Relaxed point defects in La2BiCuS5 (Pnma)

Each is one defect in a periodic cell, named by the atoms that it adds and removes. Nearby atoms may have rearranged, and its site needn't be the most stable one. Unless it was free, the lattice is the bulk crystal's, which may come from another functional.

One S vacancy (Bi12Cu12La24S59, charge +2), relaxed in r2SCAN:
107
Lattice="0 -11.9939 0 -12.0602 0 0 0 0 -17.0747" pbc="T T T"
Cu -10.954 -4.995 -17.05
Cu -1.086 -10.996 -17.038
Cu -1.086 -6.996 -17.037
Cu -1.085 -3.001 -17.037
S -4.765 -10.994 -16.545
S -4.771 -6.988 -16.545
S -4.769 -3.008 -16.548
S -1.038 -8.999 -15.821
S -1.045 -4.999 -15.809
S -1.04 -1 -15.821
La -7.558 -10.995 -15.426
La -7.563 -7.009 -15.429
La -7.56 -2.985 -15.43
S -9.761 -8.994 -15.191
S -9.76 -1.003 -15.194
S -9.752 -4.996 -15.106
Bi -3.632 -8.981 -14.763
Bi -3.634 -1.018 -14.762
Bi -3.622 -4.997 -14.724
La -11.634 -10.999 -14.134
La -11.685 -7.017 -14.097
La -11.682 -2.983 -14.094
S -6.164 -8.978 -13.65
S -6.167 -1.02 -13.651
S -6.21 -5.001 -13.628
S -2.918 -10.996 -13.091
S -2.847 -7.001 -13.077
S -2.847 -2.996 -13.076
S -8.849 -10.998 -12.523
S -8.957 -7.097 -12.433
S -8.96 -2.899 -12.437
S -0.112 -9.036 -11.955
S -0.114 -0.961 -11.954
S -0.132 -5.002 -11.946
La -5.634 -10.998 -11.559
La -5.578 -6.982 -11.511
La -5.587 -3.018 -11.51
Bi -9.606 -9.011 -10.862
Bi -9.61 -0.989 -10.858
Bi -9.701 -4.997 -10.745
S -3.735 -8.978 -10.39
S -3.708 -4.999 -10.396
S -3.735 -1.022 -10.39
La -1.688 -10.996 -10.335
La -1.493 -7.002 -10.186
La -1.493 -2.997 -10.19
S -7.038 -8.974 -9.844
S -7.057 -4.999 -9.803
S -7.038 -1.024 -9.843
S -10.745 -6.966 -9.042
S -10.748 -3.031 -9.041
Cu -7.102 -10.992 -8.664
Cu -7.1 -6.996 -8.587
Cu -7.1 -2.999 -8.586
Cu -4.952 -8.995 -8.479
Cu -4.956 -4.998 -8.496
Cu -4.953 -1.002 -8.479
S -1.027 -9.151 -8.138
S -1.025 -0.842 -8.14
S -1.249 -4.999 -8.007
S -5.066 -10.995 -7.277
S -4.995 -7.001 -7.268
S -4.996 -2.996 -7.267
S -8.534 -10.995 -6.916
La -10.537 -4.997 -6.836
La -10.522 -8.891 -6.711
S -8.312 -6.982 -6.662
S -8.312 -3.016 -6.661
La -10.519 -1.104 -6.715
Bi -2.36 -10.993 -6.258
Bi -2.402 -7.008 -6.232
Bi -2.403 -2.989 -6.232
La -6.455 -8.982 -5.577
La -6.434 -5.001 -5.563
La -6.456 -1.014 -5.578
S -11.953 -10.997 -5.086
S -11.95 -6.984 -5.065
S -11.95 -3.008 -5.065
S -3.148 -9.005 -4.581
S -3.134 -4.998 -4.632
S -3.148 -0.99 -4.58
S -9.16 -9.01 -4.022
S -9.202 -4.998 -4.004
S -9.159 -0.987 -4.025
S -5.915 -10.995 -3.468
S -5.888 -7 -3.448
S -5.889 -2.998 -3.448
La -0.454 -8.994 -2.928
La -0.399 -4.999 -2.908
La -0.455 -0.997 -2.929
Bi -8.437 -10.996 -2.317
Bi -8.439 -6.99 -2.348
Bi -8.44 -3.005 -2.347
S -2.323 -10.994 -1.873
S -2.316 -6.986 -1.881
S -2.316 -3.013 -1.881
La -4.523 -8.998 -1.663
La -4.518 -1.002 -1.665
La -4.526 -5.003 -1.646
S -11.033 -10.993 -1.267
S -11.013 -6.988 -1.237
S -11.016 -3.004 -1.239
S -7.316 -1.001 -0.55
S -7.318 -8.999 -0.55
S -7.34 -4.999 -0.543
Cu -10.976 -8.998 -0.037
Cu -10.977 -0.994 -0.038

One S vacancy (Bi12Cu12La24S59, charge -2), relaxed in r2SCAN:
107
Lattice="0 -11.9939 0 -12.0602 0 0 0 0 -17.0747" pbc="T T T"
Cu -1.075 -11.054 -17.019
Cu -1.067 -7.002 -17.02
Cu -1.061 -3.03 -16.991
S -4.75 -11.007 -16.542
S -4.764 -6.994 -16.533
S -4.757 -3.015 -16.533
S -1.011 -9.023 -15.814
S -0.984 -5.02 -15.773
S -1.002 -1.037 -15.773
La -7.516 -11.022 -15.425
La -7.547 -7.015 -15.365
La -7.545 -3.043 -15.38
S -9.739 -5.046 -15.277
S -9.736 -9.04 -15.24
S -9.728 -1.018 -15.249
Bi -3.614 -8.989 -14.757
Bi -3.621 -1.057 -14.757
Bi -3.577 -5.024 -14.713
La -11.593 -11.041 -14.153
La -11.563 -7.035 -14.089
La -11.525 -3.051 -14.083
S -6.128 -9.03 -13.626
S -6.096 -5.057 -13.633
S -6.139 -1.017 -13.64
S -2.922 -11.018 -13.106
S -2.843 -7.038 -13.055
S -2.885 -3.018 -13.055
S -8.882 -11.015 -12.552
S -8.877 -7.055 -12.567
S -8.793 -3.069 -12.633
S -0.084 -9.081 -12.057
S -0.089 -5.049 -11.975
S -0.097 -1.059 -12.014
La -5.602 -11.035 -11.48
La -5.558 -7.033 -11.466
La -5.637 -3.053 -11.498
Bi -9.531 -5.027 -11.009
Bi -9.741 -9.328 -10.724
Bi -9.734 -0.755 -10.709
La -1.579 -11.135 -10.432
S -3.683 -5.053 -10.401
S -3.764 -1.08 -10.397
S -3.668 -9.03 -10.307
La -1.347 -7.092 -10.125
La -1.45 -3.08 -10.099
S -7.067 -9.032 -9.846
S -7.016 -5.044 -9.769
S -7.075 -1.035 -9.818
S -10.718 -3.005 -9.054
S -10.612 -6.955 -9.049
Cu -7.124 -11.024 -8.64
Cu -7.11 -7.09 -8.58
Cu -7.168 -3.03 -8.583
S -0.467 -9.473 -8.54
Cu -4.883 -4.964 -8.478
Cu -4.978 -0.914 -8.486
Cu -4.929 -8.956 -8.429
S -1.131 -0.939 -8.171
S -1.267 -5.11 -8.014
S -5.034 -2.952 -7.283
S -5.037 -10.953 -7.225
S -5.013 -6.964 -7.236
La -10.575 -4.984 -6.948
La -10.601 -1.056 -6.85
S -8.449 -10.994 -6.797
La -10.441 -8.869 -6.729
S -8.277 -6.944 -6.627
S -8.345 -2.981 -6.639
Bi -2.324 -10.462 -6.483
Bi -2.455 -7.289 -6.229
Bi -2.522 -2.918 -6.071
La -6.444 -8.967 -5.55
La -6.465 -0.971 -5.584
La -6.404 -4.955 -5.548
S -11.978 -10.902 -5.142
S -11.947 -6.998 -5.088
S -11.959 -2.978 -5.104
S -3.265 -4.856 -4.473
S -3.174 -0.926 -4.532
S -3.255 -9.029 -4.365
S -9.123 -8.993 -3.987
S -9.194 -4.989 -3.997
S -9.214 -0.972 -4.013
S -5.944 -10.987 -3.429
S -5.916 -6.971 -3.414
S -5.96 -2.947 -3.427
La -0.48 -8.974 -2.961
La -0.498 -4.967 -2.998
La -0.512 -0.965 -3.021
Bi -8.449 -11.005 -2.309
Bi -8.443 -6.959 -2.317
Bi -8.477 -2.985 -2.335
S -2.325 -10.984 -1.835
S -2.322 -6.961 -1.846
S -2.303 -2.964 -1.815
La -4.504 -4.954 -1.682
La -4.505 -0.998 -1.699
La -4.534 -8.975 -1.626
S -11.067 -10.989 -1.303
S -11.059 -6.992 -1.306
S -11.075 -2.985 -1.31
S -7.314 -9.001 -0.525
S -7.296 -4.994 -0.541
S -7.292 -1.007 -0.534
Cu -10.988 -8.986 -0.064
Cu -10.994 -4.985 -0.091
Cu -10.997 -0.996 -0.067

One S vacancy (Bi12Cu12La24S59, charge +1, atomic moments summing to 0.5 μB), relaxed in r2SCAN:
107
Lattice="0 -11.9939 0 -12.0602 0 0 0 0 -17.0747" pbc="T T T"
Cu -1.083 -10.996 -17.033
Cu -1.082 -6.995 -17.032
Cu -1.082 -3.002 -17.032
S -4.759 -10.994 -16.549
S -4.769 -6.992 -16.542
S -4.768 -3.002 -16.542
S -1.032 -8.996 -15.813
S -1.032 -4.999 -15.803
S -1.033 -1.002 -15.813
La -7.548 -10.997 -15.429
La -7.572 -6.998 -15.402
La -7.571 -2.998 -15.402
S -9.758 -9.002 -15.199
S -9.764 -4.998 -15.166
S -9.759 -0.996 -15.199
Bi -3.629 -8.982 -14.754
Bi -3.629 -1.014 -14.754
Bi -3.613 -4.999 -14.724
La -11.638 -10.997 -14.126
La -11.644 -7.007 -14.088
La -11.645 -2.993 -14.088
S -6.165 -8.991 -13.646
S -6.178 -4.999 -13.631
S -6.165 -1.008 -13.645
S -2.907 -10.994 -13.088
S -2.855 -7.004 -13.072
S -2.854 -2.992 -13.073
S -8.884 -10.997 -12.524
S -8.931 -7.054 -12.473
S -8.932 -2.941 -12.471
S -0.122 -9.03 -11.953
S -0.13 -4.999 -11.954
S -0.121 -0.968 -11.955
La -5.634 -10.995 -11.529
La -5.611 -6.988 -11.505
La -5.61 -3.009 -11.503
Bi -9.644 -5 -10.856
Bi -9.673 -9.115 -10.79
Bi -9.673 -0.887 -10.793
S -3.739 -8.981 -10.391
S -3.712 -4.998 -10.403
S -3.739 -1.015 -10.392
La -1.656 -10.995 -10.321
La -1.492 -7.002 -10.185
La -1.495 -2.992 -10.187
S -7.059 -8.986 -9.829
S -7.051 -4.998 -9.798
S -7.059 -1.011 -9.829
S -10.755 -7 -9.043
S -10.758 -2.999 -9.042
Cu -7.109 -10.994 -8.632
Cu -7.106 -6.999 -8.587
Cu -7.107 -2.994 -8.587
Cu -4.962 -8.997 -8.482
Cu -4.952 -4.999 -8.496
Cu -4.961 -1 -8.483
S -1.086 -9.136 -8.105
S -1.081 -0.854 -8.108
S -1.258 -4.998 -8.014
S -5.038 -10.995 -7.267
S -4.997 -7.002 -7.266
S -4.998 -2.995 -7.267
La -10.534 -4.999 -6.894
S -8.47 -10.996 -6.825
La -10.518 -8.91 -6.768
La -10.516 -1.087 -6.771
S -8.314 -6.988 -6.661
S -8.315 -3.012 -6.661
Bi -2.37 -10.994 -6.247
Bi -2.399 -7.01 -6.231
Bi -2.401 -2.985 -6.23
La -6.459 -8.995 -5.577
La -6.44 -5 -5.57
La -6.46 -1.005 -5.578
S -11.938 -10.996 -5.097
S -11.937 -6.993 -5.089
S -11.937 -3.001 -5.09
S -3.142 -8.997 -4.566
S -3.128 -4.997 -4.617
S -3.142 -0.999 -4.564
S -9.17 -9.001 -4.017
S -9.201 -4.999 -4.008
S -9.167 -0.997 -4.02
S -5.907 -10.996 -3.457
S -5.888 -6.997 -3.447
S -5.889 -3.001 -3.446
La -0.444 -8.998 -2.946
La -0.397 -4.998 -2.941
La -0.445 -0.997 -2.946
Bi -8.437 -10.996 -2.324
Bi -8.439 -6.989 -2.341
Bi -8.439 -3.01 -2.341
S -2.314 -10.996 -1.872
S -2.308 -6.985 -1.879
S -2.309 -3.014 -1.878
La -4.515 -8.996 -1.661
La -4.514 -1.005 -1.661
La -4.519 -5.001 -1.64
S -11.032 -10.994 -1.271
S -11.022 -6.996 -1.26
S -11.023 -2.997 -1.26
S -7.316 -8.997 -0.545
S -7.328 -4.999 -0.536
S -7.315 -1.004 -0.545
Cu -10.98 -8.997 -0.042
Cu -10.973 -4.996 -0.024
Cu -10.98 -0.996 -0.042

One La vacancy (Bi12Cu12La23S60, charge -3), loosely relaxed in r2SCAN:
107
Lattice="0 -11.9939 0 -12.0602 0 0 0 0 -17.0747" pbc="T T T"
Cu -1.041 -10.999 -17.006
Cu -1.149 -7.008 -17.025
Cu -1.165 -3.011 -17.028
S -4.788 -10.993 -16.553
S -4.752 -6.986 -16.581
S -4.751 -3.007 -16.581
S -1.043 -1.05 -15.856
S -1.043 -8.963 -15.845
S -1.024 -5.003 -15.809
La -7.687 -10.996 -15.356
La -7.561 -6.986 -15.431
La -7.56 -3.005 -15.431
S -9.672 -8.899 -15.241
S -9.756 -4.997 -15.203
S -9.672 -1.096 -15.238
Bi -3.559 -9.022 -14.751
Bi -3.56 -0.975 -14.752
Bi -3.596 -4.999 -14.747
La -11.62 -7.131 -14.138
La -11.62 -2.87 -14.141
S -6.161 -8.959 -13.665
S -6.156 -1.035 -13.665
S -6.155 -4.998 -13.64
S -2.9 -6.996 -13.067
S -2.9 -2.999 -13.068
S -3.067 -10.996 -13.005
S -8.869 -6.991 -12.503
S -8.866 -3.004 -12.503
S -8.647 -10.994 -12.427
S -0.124 -4.999 -11.984
S -0.162 -8.932 -11.902
S -0.161 -1.067 -11.903
La -5.671 -10.993 -11.53
La -5.623 -7.002 -11.514
La -5.622 -2.992 -11.514
Bi -9.684 -9.032 -10.934
Bi -9.673 -4.997 -10.88
Bi -9.684 -0.965 -10.937
S -3.734 -8.983 -10.399
S -3.736 -4.997 -10.405
S -3.735 -1.012 -10.399
La -1.497 -10.997 -10.315
La -1.514 -6.994 -10.208
La -1.514 -3.003 -10.208
S -7.07 -8.98 -9.772
S -7.063 -4.998 -9.792
S -7.069 -1.016 -9.773
S -10.786 -10.995 -9.055
S -10.772 -7 -9.04
S -10.773 -2.994 -9.038
Cu -7.113 -10.995 -8.585
Cu -7.114 -6.988 -8.581
Cu -7.114 -3.006 -8.581
Cu -4.966 -8.997 -8.493
Cu -4.962 -4.998 -8.491
Cu -4.966 -0.998 -8.494
S -1.28 -9.004 -8.002
S -1.277 -4.998 -7.981
S -1.28 -0.991 -8
S -4.996 -10.994 -7.255
S -4.993 -6.995 -7.254
S -4.993 -2.999 -7.254
La -10.542 -8.989 -6.882
La -10.536 -4.997 -6.873
La -10.541 -1.002 -6.881
S -8.33 -10.994 -6.664
S -8.324 -6.993 -6.656
S -8.325 -3.001 -6.657
Bi -2.394 -10.993 -6.224
Bi -2.402 -7.001 -6.213
Bi -2.403 -2.992 -6.211
La -6.447 -8.993 -5.57
La -6.442 -4.997 -5.567
La -6.448 -1.006 -5.57
S -11.925 -10.993 -5.086
S -11.927 -6.999 -5.086
S -11.926 -2.992 -5.091
S -3.17 -4.998 -4.552
S -3.153 -8.999 -4.536
S -3.152 -0.994 -4.536
S -9.186 -9 -4.019
S -9.182 -4.997 -4.019
S -9.188 -0.994 -4.018
S -5.89 -10.995 -3.455
S -5.903 -6.997 -3.447
S -5.905 -2.997 -3.445
La -0.422 -4.991 -2.956
La -0.42 -8.997 -2.931
La -0.415 -0.994 -2.929
Bi -8.429 -10.993 -2.319
Bi -8.452 -7.009 -2.334
Bi -8.457 -2.984 -2.333
S -2.29 -10.995 -1.858
S -2.306 -6.978 -1.909
S -2.31 -3.015 -1.916
La -4.494 -8.997 -1.654
La -4.508 -4.998 -1.667
La -4.495 -1.003 -1.653
S -11.009 -10.985 -1.254
S -11.039 -6.988 -1.279
S -11.041 -2.998 -1.275
S -7.284 -9.005 -0.58
S -7.315 -4.997 -0.583
S -7.284 -0.992 -0.583
Cu -10.98 -8.975 -0.011
Cu -10.991 -4.991 -0.039
Cu -10.981 -0.979 -0.005

One La vacancy (Bi12Cu12La23S60, charge -2, atomic moments summing to 0.8 μB), loosely relaxed in r2SCAN:
107
Lattice="0 -11.9939 0 -12.0602 0 0 0 0 -17.0747" pbc="T T T"
Cu -10.982 -8.991 -17.064
Cu -10.979 -0.985 -17.06
Cu -1.042 -10.996 -17.018
Cu -1.154 -7.004 -17.035
Cu -1.161 -3.007 -17.037
S -4.748 -6.992 -16.581
S -4.749 -3.003 -16.581
S -4.78 -10.992 -16.549
S -1.03 -8.959 -15.868
S -1.032 -1.046 -15.874
S -1.022 -5.001 -15.816
La -7.682 -10.995 -15.359
La -7.558 -6.981 -15.432
La -7.559 -3.009 -15.43
S -9.673 -8.897 -15.225
S -9.756 -4.996 -15.197
S -9.675 -1.099 -15.221
Bi -3.574 -9.022 -14.74
Bi -3.601 -5 -14.747
Bi -3.572 -0.978 -14.744
La -11.616 -7.127 -14.118
La -11.621 -2.874 -14.121
S -6.132 -8.964 -13.678
S -6.131 -1.033 -13.68
S -6.147 -5 -13.643
S -2.892 -6.999 -13.075
S -2.891 -2.998 -13.076
S -3.07 -10.997 -13.006
S -8.851 -6.997 -12.504
S -8.843 -3.001 -12.501
S -8.622 -10.994 -12.43
S -0.117 -5.003 -11.983
S -0.154 -8.931 -11.905
S -0.155 -1.071 -11.902
La -5.658 -10.996 -11.514
La -5.619 -7.001 -11.507
La -5.621 -2.994 -11.512
Bi -9.678 -9.037 -10.936
Bi -9.662 -4.997 -10.881
Bi -9.678 -0.962 -10.941
S -3.731 -8.985 -10.399
S -3.733 -4.998 -10.41
S -3.731 -1.015 -10.4
La -1.484 -10.998 -10.315
La -1.507 -6.999 -10.207
La -1.507 -3.001 -10.207
S -7.067 -8.978 -9.768
S -7.06 -4.997 -9.786
S -7.068 -1.015 -9.769
S -10.782 -10.994 -9.061
S -10.765 -6.997 -9.048
S -10.766 -2.996 -9.046
Cu -7.116 -10.993 -8.58
Cu -7.117 -6.987 -8.577
Cu -7.117 -3.004 -8.578
Cu -4.963 -8.998 -8.496
Cu -4.957 -4.998 -8.495
Cu -4.963 -0.999 -8.497
S -1.279 -9.001 -7.999
S -1.279 -4.997 -7.982
S -1.28 -0.992 -7.999
S -5 -10.995 -7.258
S -4.995 -6.995 -7.259
S -4.996 -3 -7.259
La -10.542 -8.99 -6.892
La -10.539 -4.997 -6.878
La -10.541 -0.996 -6.893
S -8.332 -10.991 -6.658
S -8.328 -6.991 -6.652
S -8.328 -3 -6.653
Bi -2.399 -10.991 -6.229
Bi -2.409 -6.996 -6.214
Bi -2.409 -2.994 -6.212
La -6.455 -8.988 -5.578
La -6.445 -4.997 -5.567
La -6.454 -1.006 -5.578
S -11.931 -10.991 -5.092
S -11.931 -7.001 -5.092
S -11.93 -2.986 -5.093
S -3.185 -4.997 -4.552
S -3.17 -8.999 -4.54
S -3.168 -0.99 -4.539
S -9.212 -8.998 -4.001
S -9.2 -4.996 -4.007
S -9.21 -0.993 -4.002
S -5.918 -10.992 -3.443
S -5.917 -7.001 -3.438
S -5.916 -2.99 -3.438
La -0.421 -8.993 -2.955
La -0.42 -4.994 -2.969
La -0.421 -0.996 -2.952
Bi -8.422 -10.992 -2.323
Bi -8.453 -7.003 -2.336
Bi -8.456 -2.987 -2.337
S -2.288 -10.994 -1.872
S -2.307 -6.981 -1.92
S -2.311 -3.016 -1.924
La -4.493 -8.997 -1.651
La -4.51 -5 -1.667
La -4.493 -1.001 -1.65
S -11.051 -6.993 -1.265
S -11.051 -2.998 -1.266
S -11.033 -10.992 -1.221
S -7.288 -9.008 -0.58
S -7.312 -4.996 -0.579
S -7.287 -0.986 -0.58
Cu -10.991 -4.994 -0.034

One Cu vacancy (Bi12Cu11La24S60, charge -1), relaxed in r2SCAN:
107
Lattice="0 -11.9939 0 -12.0602 0 0 0 0 -17.0747" pbc="T T T"
Cu -1.08 -10.995 -17.028
Cu -1.083 -7.002 -17.03
Cu -1.083 -2.995 -17.03
S -4.751 -10.993 -16.545
S -4.751 -6.997 -16.548
S -4.752 -2.994 -16.545
S -1.027 -9.001 -15.802
S -1.026 -4.999 -15.812
S -1.028 -0.996 -15.802
La -7.541 -10.991 -15.399
La -7.556 -7.004 -15.413
La -7.558 -2.989 -15.412
S -9.755 -9.005 -15.21
S -9.761 -4.997 -15.215
S -9.755 -0.988 -15.21
Bi -3.608 -4.997 -14.757
Bi -3.62 -9.003 -14.732
Bi -3.621 -0.99 -14.732
La -11.626 -10.997 -14.099
La -11.639 -7.005 -14.103
La -11.638 -2.993 -14.105
S -6.16 -4.996 -13.657
S -6.151 -9.001 -13.628
S -6.153 -0.994 -13.633
S -2.876 -10.995 -13.062
S -2.839 -6.994 -13.086
S -2.838 -2.998 -13.088
S -8.938 -6.992 -12.567
S -8.939 -3.003 -12.567
S -8.869 -10.993 -12.531
S -0.106 -9.001 -11.966
S -0.125 -4.996 -11.973
S -0.111 -0.997 -11.967
La -5.586 -6.991 -11.505
La -5.584 -2.997 -11.505
La -5.64 -10.996 -11.4
Bi -9.638 -4.998 -10.879
Bi -9.58 -8.994 -10.842
Bi -9.58 -1.003 -10.842
S -3.702 -8.997 -10.399
S -3.703 -4.998 -10.397
S -3.702 -0.996 -10.395
La -1.499 -10.995 -10.197
La -1.504 -7.001 -10.192
La -1.508 -2.995 -10.19
S -7.007 -8.9 -9.852
S -7.007 -1.093 -9.851
S -7.047 -4.997 -9.824
S -10.767 -10.994 -9.073
S -10.773 -7 -9.067
S -10.775 -2.994 -9.07
Cu -7.107 -6.981 -8.58
Cu -7.104 -3.014 -8.581
Cu -4.964 -9.003 -8.496
Cu -4.953 -4.997 -8.492
Cu -4.97 -0.996 -8.495
S -1.269 -8.995 -7.999
S -1.27 -4.998 -7.997
S -1.269 -0.998 -7.999
S -5.04 -10.993 -7.3
S -5 -6.996 -7.265
S -5 -2.999 -7.263
La -10.516 -9.029 -6.867
La -10.543 -4.991 -6.885
La -10.517 -0.967 -6.868
S -8.339 -6.985 -6.67
S -8.337 -3.009 -6.669
S -8.364 -10.995 -6.638
Bi -2.491 -10.993 -6.233
Bi -2.42 -6.998 -6.209
Bi -2.419 -2.992 -6.209
La -6.501 -9.028 -5.619
La -6.453 -5.003 -5.581
La -6.502 -0.968 -5.618
S -11.968 -10.992 -5.097
S -11.936 -6.994 -5.101
S -11.938 -2.995 -5.094
S -3.176 -8.994 -4.541
S -3.16 -4.996 -4.536
S -3.174 -0.999 -4.54
S -9.221 -8.976 -3.978
S -9.203 -4.997 -3.995
S -9.222 -1.019 -3.979
S -5.908 -10.994 -3.446
S -5.915 -7.004 -3.445
S -5.917 -2.993 -3.45
La -0.427 -8.997 -2.974
La -0.43 -4.996 -2.965
La -0.431 -0.986 -2.97
Bi -8.45 -10.995 -2.339
Bi -8.451 -6.993 -2.323
Bi -8.449 -3.001 -2.323
S -2.312 -10.993 -1.867
S -2.311 -6.998 -1.871
S -2.31 -2.997 -1.872
La -4.511 -8.996 -1.668
La -4.518 -4.996 -1.669
La -4.513 -1.004 -1.668
S -11.035 -10.992 -1.272
S -11.041 -6.995 -1.269
S -11.042 -2.996 -1.271
S -7.305 -9.007 -0.534
S -7.295 -4.998 -0.512
S -7.305 -0.99 -0.532
Cu -10.982 -4.996 -0.053
Cu -10.986 -8.995 -0.047
Cu -10.986 -0.997 -0.048

One Bi vacancy (Bi11Cu12La24S60, charge -3), loosely relaxed in r2SCAN:
107
Lattice="0 -11.9939 0 -12.0602 0 0 0 0 -17.0747" pbc="T T T"
Cu -1.077 -7.012 -17.034
Cu -1.082 -2.992 -17.034
S -4.729 -10.99 -16.55
S -4.685 -6.975 -16.517
S -4.685 -3.017 -16.517
S -1.023 -9.001 -15.802
S -1.027 -5 -15.805
S -1.028 -0.999 -15.801
La -7.572 -10.994 -15.67
La -7.514 -6.986 -15.492
La -7.516 -3.003 -15.491
S -9.746 -8.984 -15.193
S -9.753 -4.998 -15.195
S -9.752 -1.009 -15.205
Bi -3.61 -8.997 -14.741
Bi -3.615 -4.996 -14.737
Bi -3.614 -0.997 -14.744
La -11.606 -10.998 -14.143
La -11.617 -7.002 -14.127
La -11.615 -2.996 -14.132
S -6.17 -9.002 -13.66
S -6.169 -0.992 -13.656
S -6.148 -4.997 -13.623
S -2.887 -10.995 -13.052
S -2.872 -7.012 -13.046
S -2.873 -2.979 -13.047
S -8.91 -10.994 -12.542
S -8.907 -6.999 -12.536
S -8.906 -2.993 -12.536
S -0.13 -9.001 -11.984
S -0.13 -4.998 -11.982
S -0.13 -0.994 -11.984
La -5.628 -10.992 -11.546
La -5.607 -7.008 -11.522
La -5.608 -2.988 -11.522
Bi -9.658 -9.008 -10.862
Bi -9.65 -4.997 -10.871
Bi -9.659 -0.985 -10.862
S -3.742 -9.003 -10.383
S -3.738 -4.997 -10.392
S -3.743 -0.99 -10.382
La -1.529 -10.993 -10.191
La -1.525 -6.997 -10.194
La -1.525 -2.996 -10.195
S -7.061 -8.997 -9.822
S -7.053 -4.997 -9.829
S -7.061 -0.997 -9.823
S -10.801 -10.993 -9.063
S -10.792 -6.993 -9.069
S -10.791 -2.997 -9.069
Cu -7.1 -10.995 -8.591
Cu -7.102 -6.995 -8.596
Cu -7.101 -3 -8.596
Cu -4.972 -9.002 -8.462
Cu -4.959 -4.997 -8.468
Cu -4.974 -0.989 -8.46
S -1.28 -8.984 -8.011
S -1.278 -4.995 -8.028
S -1.28 -1.007 -8.011
S -5.055 -10.991 -7.215
S -5.042 -7.006 -7.235
S -5.042 -2.985 -7.236
La -10.544 -4.993 -6.854
La -10.536 -8.968 -6.815
La -10.537 -1.018 -6.816
S -8.371 -10.992 -6.704
S -8.345 -6.979 -6.699
S -8.345 -3.01 -6.7
Bi -2.445 -10.991 -6.186
Bi -2.437 -6.999 -6.194
Bi -2.438 -2.988 -6.194
La -6.495 -4.996 -5.559
La -6.572 -9.038 -5.446
La -6.572 -0.954 -5.447
S -11.959 -10.99 -5.127
S -11.972 -6.964 -5.103
S -11.972 -3.021 -5.103
S -3.097 -8.989 -4.522
S -3.178 -4.994 -4.532
S -3.098 -1 -4.523
S -9.254 -9.027 -4.037
S -9.206 -4.994 -4.025
S -9.253 -0.96 -4.038
S -5.908 -10.992 -3.405
S -5.905 -6.988 -3.441
S -5.906 -3.003 -3.442
La -0.314 -9.025 -2.935
La -0.445 -4.991 -2.943
La -0.315 -0.96 -2.938
Bi -8.494 -7.137 -2.432
Bi -8.498 -2.849 -2.43
S -2.273 -10.994 -1.863
S -2.307 -7 -1.875
S -2.308 -2.99 -1.876
La -4.547 -9.034 -1.698
La -4.548 -0.961 -1.7
La -4.532 -4.997 -1.641
S -10.907 -10.986 -1.3
S -11.03 -6.99 -1.239
S -11.032 -2.996 -1.24
S -7.284 -8.924 -0.524
S -7.288 -4.996 -0.521
S -7.281 -1.071 -0.523
Cu -0.871 -10.994 -0.054
Cu -10.89 -9.015 -0.072
Cu -10.929 -0.953 -0.07
Cu -10.966 -4.992 -0.039

One Bi vacancy (Bi11Cu12La24S60, charge -2, atomic moments summing to 0.8 μB), loosely relaxed in r2SCAN:
107
Lattice="0 -11.9939 0 -12.0602 0 0 0 0 -17.0747" pbc="T T T"
Cu -1.08 -7.006 -17.038
Cu -1.083 -2.992 -17.035
S -4.709 -10.991 -16.56
S -4.676 -6.982 -16.522
S -4.68 -3.014 -16.521
S -1.002 -9.004 -15.823
S -1.018 -4.998 -15.8
S -1.002 -0.99 -15.82
La -7.559 -10.99 -15.672
La -7.504 -6.983 -15.495
La -7.506 -3.005 -15.494
S -9.747 -8.984 -15.19
S -9.748 -4.996 -15.193
S -9.745 -1.005 -15.186
Bi -3.628 -8.995 -14.735
Bi -3.614 -4.998 -14.738
Bi -3.624 -1.001 -14.737
La -11.589 -10.996 -14.097
La -11.605 -6.993 -14.108
La -11.605 -3.002 -14.11
S -6.135 -9.006 -13.668
S -6.134 -0.989 -13.667
S -6.137 -4.997 -13.624
S -2.859 -10.995 -13.069
S -2.857 -7.017 -13.058
S -2.857 -2.977 -13.059
S -8.889 -10.993 -12.54
S -8.892 -7.003 -12.535
S -8.888 -2.991 -12.533
S -0.121 -9 -11.977
S -0.123 -4.998 -11.979
S -0.122 -0.995 -11.977
La -5.615 -10.995 -11.527
La -5.604 -6.999 -11.513
La -5.607 -2.995 -11.513
Bi -9.648 -9.006 -10.856
Bi -9.637 -4.997 -10.867
Bi -9.649 -0.988 -10.856
S -3.739 -9.003 -10.386
S -3.734 -4.997 -10.395
S -3.74 -0.992 -10.385
La -1.525 -10.994 -10.181
La -1.52 -6.999 -10.187
La -1.522 -2.996 -10.189
S -7.056 -8.997 -9.82
S -7.052 -4.998 -9.818
S -7.058 -0.997 -9.819
S -10.798 -10.993 -9.067
S -10.787 -6.991 -9.076
S -10.788 -2.999 -9.075
Cu -7.101 -10.994 -8.586
Cu -7.102 -6.997 -8.588
Cu -7.102 -2.999 -8.59
Cu -4.97 -9.004 -8.464
Cu -4.955 -4.997 -8.469
Cu -4.972 -0.989 -8.462
S -1.279 -8.985 -8.01
S -1.278 -4.995 -8.029
S -1.282 -1.007 -8.009
S -5.056 -10.993 -7.216
S -5.045 -7.008 -7.236
S -5.045 -2.984 -7.237
La -10.542 -4.996 -6.863
La -10.537 -8.969 -6.828
La -10.538 -1.017 -6.829
S -8.374 -10.991 -6.698
S -8.349 -6.987 -6.69
S -8.35 -3.006 -6.693
Bi -2.452 -10.992 -6.191
Bi -2.443 -6.996 -6.202
Bi -2.446 -2.994 -6.2
La -6.499 -4.996 -5.564
La -6.574 -9.04 -5.456
La -6.58 -0.954 -5.455
S -11.961 -10.99 -5.143
S -11.977 -6.96 -5.115
S -11.977 -3.026 -5.116
S -3.097 -8.984 -4.525
S -3.18 -4.996 -4.532
S -3.093 -1.004 -4.524
S -9.295 -9.033 -4.009
S -9.229 -4.994 -4.016
S -9.29 -0.956 -4.017
S -5.905 -10.993 -3.411
S -5.917 -6.993 -3.442
S -5.915 -2.999 -3.442
La -0.323 -9.004 -2.985
La -0.438 -4.989 -2.958
La -0.322 -0.982 -2.983
Bi -8.499 -7.132 -2.429
Bi -8.502 -2.852 -2.43
S -2.258 -10.994 -1.902
S -2.299 -7.003 -1.883
S -2.303 -2.988 -1.88
La -4.557 -9.032 -1.71
La -4.527 -5 -1.653
La -4.558 -0.964 -1.712
S -10.981 -10.985 -1.249
S -11.037 -6.991 -1.234
S -11.036 -2.987 -1.23
S -7.289 -8.923 -0.528
S -7.282 -4.997 -0.523
S -7.288 -1.067 -0.526
Cu -0.957 -10.993 -0.048
Cu -10.962 -9.028 -0.032
Cu -10.965 -4.991 -0.036
Cu -10.952 -0.938 -0.029
